Relaxed surfaces of MgLi2B2 (R-3m)

Miller indices refer to the conventional cell with roughly a = 3.1 Å, c = 23.6 Å. A slab's termination, or an adsorbate's site, needn't be the most stable one. Unless it was free, the lattice is the bulk crystal's, which may come from another functional.

A (0001) slab (4 B, 4 Li and 2 Mg atoms), relaxed in r2SCAN+rVV10 with the first 4 atoms held:
10
Lattice="3.0218 0 0 -1.5109 2.617 0 0 0 28.5775" pbc="T T F"
B 0 0 11.422
B 0 1.745 11.425
Li 1.511 0.872 12.891
Mg 0 1.745 15.686
Mg 0 0 7.168
Li 1.511 0.872 9.968
Li 0 0 18.449
B 1.511 0.872 19.906
B 0 1.745 19.906
Li 0 0 21.245
